Relaxed surfaces of FeAlN2 (P-4m2)

Miller indices refer to the conventional cell with roughly a = 3.1 Å, c = 4.5 Å. A slab's termination, or an adsorbate's site, needn't be the most stable one. Unless it was free, the lattice is the bulk crystal's, which may come from another functional.

A (101) slab (10 Al, 10 Fe and 20 N atoms, net moment 0.9 μB), relaxed in r2SCAN with the first 16 atoms held:
40
Lattice="5.4292 0 0 0 6.2321 0 0 0 25.0099" pbc="T T F"
N 3.653 0 10.234
N 3.653 3.116 10.234
N 1.01 1.558 10.285
N 1.01 4.674 10.285
Fe 3.705 0 12.173
Al 0.99 1.558 12.173
Fe 3.705 3.116 12.173
Al 0.99 4.674 12.173
N 1.864 0 12.786
N 4.651 1.558 12.836
N 1.864 3.116 12.786
N 4.651 4.674 12.836
Fe 1.916 0 14.725
Al 4.631 1.558 14.725
Fe 1.916 3.116 14.725
Al 4.631 4.674 14.725
N 0.008 0 7.211
Fe 1.897 0 7.266
Al 4.596 1.549 7.348
Fe 1.908 3.116 7.297
Al 4.596 4.683 7.348
N 0.018 3.116 7.525
N 2.843 1.554 7.742
N 2.843 4.678 7.742
Fe 0.021 0 9.631
Fe 0.075 3.116 9.646
Al 2.766 1.556 9.662
Al 2.766 4.676 9.662
N 0.056 0 15.342
N 2.852 1.558 15.329
N 0.056 3.116 15.341
N 2.852 4.674 15.329
Fe 0.078 0 17.23
Fe 0.078 3.116 17.23
Al 2.838 1.558 17.268
Al 2.838 4.674 17.268
N 0.928 1.558 17.61
N 0.928 4.674 17.61
N 3.758 0 17.701
N 3.758 3.116 17.701

A (101) slab (10 Al, 10 Fe and 20 N atoms, net moment 2 μB), relaxed in r2SCAN with the first 16 atoms held:
40
Lattice="5.4292 0 0 0 6.2321 0 0 0 25.0099" pbc="T T F"
N 3.653 0 10.234
N 3.653 3.116 10.234
N 1.01 1.558 10.285
N 1.01 4.674 10.285
Fe 3.705 0 12.173
Al 0.99 1.558 12.173
Fe 3.705 3.116 12.173
Al 0.99 4.674 12.173
N 1.864 0 12.786
N 4.651 1.558 12.836
N 1.864 3.116 12.786
N 4.651 4.674 12.836
Fe 1.916 0 14.725
Al 4.631 1.558 14.725
Fe 1.916 3.116 14.725
Al 4.631 4.674 14.725
N 0.008 0 7.229
Fe 1.898 0 7.268
Al 4.593 1.55 7.347
Fe 1.906 3.116 7.296
Al 4.593 4.682 7.347
N 0.016 3.116 7.525
N 2.842 1.555 7.742
N 2.842 4.678 7.742
Fe 0.024 0 9.633
Fe 0.075 3.116 9.649
Al 2.767 1.556 9.664
Al 2.767 4.676 9.664
N 2.853 1.548 15.342
N 0.071 3.116 15.309
N 2.853 4.685 15.342
N 0.054 0 15.371
Fe 0.115 0 17.247
Al 2.869 1.564 17.272
Fe 0.043 3.116 17.303
Al 2.869 4.669 17.272
N 0.965 1.427 17.643
N 0.965 4.805 17.643
N 3.864 0 17.684
N 3.662 3.116 17.77

A (112) slab (14 Al, 14 Fe and 28 N atoms), relaxed in r2SCAN:
56
Lattice="4.4067 0 0 0 12.5197 0 0 0 23.5911" pbc="T T F"
N 1.076 1.585 7.144
N 1.017 4.726 7.142
N 1.076 7.845 7.144
N 1.017 10.986 7.142
Fe 0.074 0.02 7.185
Fe 0.074 6.28 7.185
Al 0.203 3.129 7.388
Al 0.203 9.389 7.388
Al 2.195 1.562 8.629
N 3.264 3.113 8.638
Fe 2.186 4.728 8.613
Al 2.195 7.822 8.629
N 3.264 9.372 8.638
Fe 2.186 10.988 8.613
N 3.287 0.041 8.687
N 3.287 6.301 8.687
Al 4.397 0.021 10.228
N 1.092 1.56 10.196
Al 4.397 6.281 10.228
N 1.092 7.819 10.196
Fe 4.393 3.153 10.259
N 1.088 4.748 10.26
Fe 4.393 9.413 10.259
N 1.088 11.008 10.26
N 3.286 0.011 11.753
Fe 2.185 1.607 11.796
N 3.286 3.202 11.838
Al 2.184 4.736 11.796
N 3.286 6.271 11.753
Fe 2.185 7.866 11.796
N 3.286 9.461 11.838
Al 2.184 10.996 11.796
Fe 4.393 0.06 13.332
N 1.088 4.725 13.331
Fe 4.393 6.319 13.332
N 1.088 10.985 13.331
N 1.092 1.653 13.396
Al 4.397 3.192 13.363
N 1.092 7.913 13.396
Al 4.397 9.452 13.363
N 3.287 3.172 14.904
N 3.287 9.432 14.904
N 3.264 0.1 14.953
Al 2.195 1.651 14.962
Fe 2.186 4.745 14.978
N 3.264 6.36 14.953
Al 2.195 7.911 14.962
Fe 2.186 11.005 14.978
Al 0.203 0.084 16.203
Al 0.203 6.343 16.203
N 1.076 1.628 16.448
Fe 0.074 3.193 16.406
N 1.017 4.747 16.449
N 1.076 7.887 16.448
Fe 0.074 9.453 16.406
N 1.017 11.007 16.449

A (201) slab (14 Al, 14 Fe and 28 N atoms, net moment 0.7 μB), relaxed in r2SCAN with the first 20 atoms held:
56
Lattice="6.2321 0 0 -3.116 9.422 0 0 0 24.0793" pbc="T T F"
N 0 0.529 10.364
N 3.116 0.529 10.364
Fe 0 6.33 10.746
Fe 3.116 6.33 10.746
N -1.558 7.421 11.128
N 1.558 7.421 11.128
Al 1.558 3.717 11.481
Al 4.674 3.717 11.481
N 0 4.725 11.834
N 3.116 4.725 11.834
Fe 0 1.104 12.216
Fe 3.116 1.104 12.216
N 1.558 2.194 12.598
N 4.674 2.194 12.598
Al -1.558 7.913 12.951
Al 1.558 7.913 12.951
N 0 8.921 13.304
N 3.116 8.921 13.304
Fe 0 5.3 13.687
Fe 3.116 5.3 13.687
Al 1.556 0.811 7.336
Al 4.676 0.811 7.336
N 0 1.684 7.365
N 3.116 1.679 7.371
Fe 0 7.505 7.998
Fe 3.116 7.501 7.99
N -1.559 8.562 8.116
N 1.559 8.562 8.116
N 3.116 5.677 8.634
N 0 5.696 8.696
Al -1.56 4.792 8.757
Al 1.56 4.792 8.757
Fe 0 2.138 9.264
Fe 3.116 2.138 9.263
N 1.558 3.217 9.656
N 4.674 3.217 9.656
Al -1.561 8.948 10.02
Al 1.561 8.948 10.02
N -1.555 6.37 14
N 1.555 6.37 14
Al 1.563 2.606 14.468
Al 4.669 2.606 14.468
N 0 3.6 14.793
N 3.116 3.617 14.797
Fe 3.116 0.021 15.129
Fe 0 0.037 15.174
N 1.599 0.897 15.314
N 4.633 0.897 15.314
Al -1.581 6.946 15.879
Al 1.581 6.946 15.879
N 0 7.941 16.021
N 3.116 7.915 16.113
Fe 0 4.585 16.382
Fe 3.116 4.593 16.374
N -1.565 5.278 16.81
N 1.565 5.278 16.81

A (201) slab (14 Al, 14 Fe and 28 N atoms, net moment 0.7 μB), relaxed in r2SCAN with the first 20 atoms held:
56
Lattice="6.2321 0 0 -3.116 9.422 0 0 0 24.0793" pbc="T T F"
N 0 0.529 10.364
N 3.116 0.529 10.364
Fe 0 6.33 10.746
Fe 3.116 6.33 10.746
N -1.558 7.421 11.128
N 1.558 7.421 11.128
Al 1.558 3.717 11.481
Al 4.674 3.717 11.481
N 0 4.725 11.834
N 3.116 4.725 11.834
Fe 0 1.104 12.216
Fe 3.116 1.104 12.216
N 1.558 2.194 12.598
N 4.674 2.194 12.598
Al -1.558 7.913 12.951
Al 1.558 7.913 12.951
N 0 8.921 13.304
N 3.116 8.921 13.304
Fe 0 5.3 13.687
Fe 3.116 5.3 13.687
Al 1.556 0.811 7.337
Al 4.676 0.811 7.337
N 0 1.684 7.365
N 3.116 1.679 7.371
Fe 0 7.505 7.999
Fe 3.116 7.501 7.99
N -1.559 8.562 8.117
N 1.559 8.562 8.117
N 3.116 5.677 8.635
N 0 5.696 8.699
Al -1.56 4.793 8.757
Al 1.56 4.793 8.757
Fe 0 2.138 9.264
Fe 3.116 2.138 9.263
N 1.558 3.218 9.656
N 4.674 3.218 9.656
Al -1.561 8.948 10.02
Al 1.561 8.948 10.02
N -1.55 6.371 14.013
N 1.55 6.371 14.013
Al 1.563 2.624 14.458
Al 4.669 2.624 14.458
N 0 3.602 14.781
N 3.116 3.64 14.82
Fe 3.116 0.045 15.126
Fe 0 0.052 15.161
N 1.604 0.925 15.315
N 4.628 0.925 15.315
Al -1.582 6.973 15.895
Al 1.582 6.973 15.895
N 0 7.968 16.027
N 3.116 7.931 16.116
Fe 3.116 4.626 16.405
Fe 0 4.366 16.558
N -1.546 5.307 16.79
N 1.546 5.307 16.79

A (100) slab (8 Al, 8 Fe and 16 N atoms, net moment 0.7 μB), relaxed in r2SCAN with the first 16 atoms held:
32
Lattice="5.4292 0 0 -1.8523 5.1034 0 0 0 25.0461" pbc="T T F"
Fe 0 0 10.186
N 1.84 0.613 10.186
Fe 1.788 2.552 10.186
N 3.629 3.164 10.186
Al 2.715 0 11.744
N 4.483 0.663 11.744
Al -0.926 2.552 11.744
N 0.842 3.215 11.744
Fe 0 0 13.302
N 1.84 0.613 13.302
Fe 1.788 2.552 13.302
N 3.629 3.164 13.302
Al 2.715 0 14.86
N 4.483 0.663 14.86
Al -0.926 2.552 14.86
N 0.842 3.215 14.86
N 1.663 0.745 7.143
N 3.444 3.286 7.143
Fe 1.902 2.472 7.346
Fe -1.762 5.04 7.294
Al 2.675 0.034 8.579
N 4.443 0.691 8.602
Al 4.458 2.577 8.579
N 0.799 3.245 8.591
N 1.838 0.614 16.438
N 3.627 3.166 16.438
Fe 1.79 2.551 16.475
Fe -1.851 5.102 16.474
Al -0.745 2.425 17.779
Al 1.043 4.977 17.779
N 4.471 0.671 18.021
N 0.831 3.223 18.021

A (100) slab (8 Al, 8 Fe and 16 N atoms, net moment 2 μB), relaxed in r2SCAN with the first 16 atoms held:
32
Lattice="5.4292 0 0 -1.8523 5.1034 0 0 0 25.0461" pbc="T T F"
Fe 0 0 10.186
N 1.84 0.613 10.186
Fe 1.788 2.552 10.186
N 3.629 3.164 10.186
Al 2.715 0 11.744
N 4.483 0.663 11.744
Al -0.926 2.552 11.744
N 0.842 3.215 11.744
Fe 0 0 13.302
N 1.84 0.613 13.302
Fe 1.788 2.552 13.302
N 3.629 3.164 13.302
Al 2.715 0 14.86
N 4.483 0.663 14.86
Al -0.926 2.552 14.86
N 0.842 3.215 14.86
Fe -1.851 5.103 7.12
N 1.687 0.718 7.164
N 3.478 3.273 7.164
Fe 1.939 2.446 7.335
Al 2.698 0.024 8.593
N 4.453 0.684 8.62
Al 4.475 2.559 8.593
N 0.819 3.231 8.575
N 1.838 0.614 16.438
N 3.627 3.166 16.438
Fe 1.79 2.55 16.475
Fe -1.851 5.102 16.474
Al -0.745 2.425 17.779
Al 1.043 4.977 17.779
N 4.471 0.671 18.021
N 0.83 3.223 18.02

A (100) slab (16 Al, 16 Fe and 32 N atoms), relaxed in r2SCAN:
64
Lattice="6.2321 0 0 0 8.8918 0 0 0 26.6042" pbc="T T F"
Fe 0 8.728 7.109
Fe 3.116 8.728 7.109
N 1.558 7.832 7.167
N 4.674 7.832 7.167
N 0 1.293 8.448
N 3.116 1.293 8.448
Al 1.558 6.528 8.55
Al 4.674 6.528 8.55
N 0 5.584 8.679
N 3.116 5.584 8.679
Al 1.558 2.124 8.863
Al 4.674 2.124 8.863
N 1.558 3.303 10.227
N 4.674 3.303 10.227
Fe 0 4.49 10.177
Fe 3.116 4.49 10.177
N 1.558 7.771 10.151
N 4.674 7.771 10.151
Fe 0 8.878 10.152
Fe 3.116 8.878 10.152
N 0 1.156 11.705
N 3.116 1.156 11.705
Al 1.558 6.693 11.725
Al 4.674 6.693 11.725
Al 1.558 2.233 11.78
Al 4.674 2.233 11.78
N 0 5.639 11.772
N 3.116 5.639 11.772
Fe 0 0.023 13.303
Fe 3.116 0.023 13.303
N 1.558 3.313 13.315
N 4.674 3.313 13.315
Fe 0 4.468 13.302
Fe 3.116 4.468 13.302
N 1.558 7.759 13.289
N 4.674 7.759 13.289
N 0 1.193 14.833
N 3.116 1.193 14.833
Al 1.558 6.679 14.824
Al 4.674 6.679 14.824
Al 1.558 2.247 14.88
Al 4.674 2.247 14.88
N 0 5.602 14.899
N 3.116 5.602 14.899
Fe 0 0.044 16.427
Fe 3.116 0.044 16.427
N 1.558 7.749 16.377
N 4.674 7.749 16.377
N 1.558 3.325 16.454
N 4.674 3.325 16.454
Fe 0 4.432 16.452
Fe 3.116 4.432 16.452
Al 1.558 6.57 17.741
Al 4.674 6.57 17.741
N 0 1.138 17.925
N 3.116 1.138 17.925
Al 1.558 2.082 18.054
Al 4.674 2.082 18.054
N 0 5.738 18.157
N 3.116 5.738 18.157
N 1.558 3.386 19.437
N 4.674 3.386 19.437
Fe 0 4.282 19.496
Fe 3.116 4.282 19.496
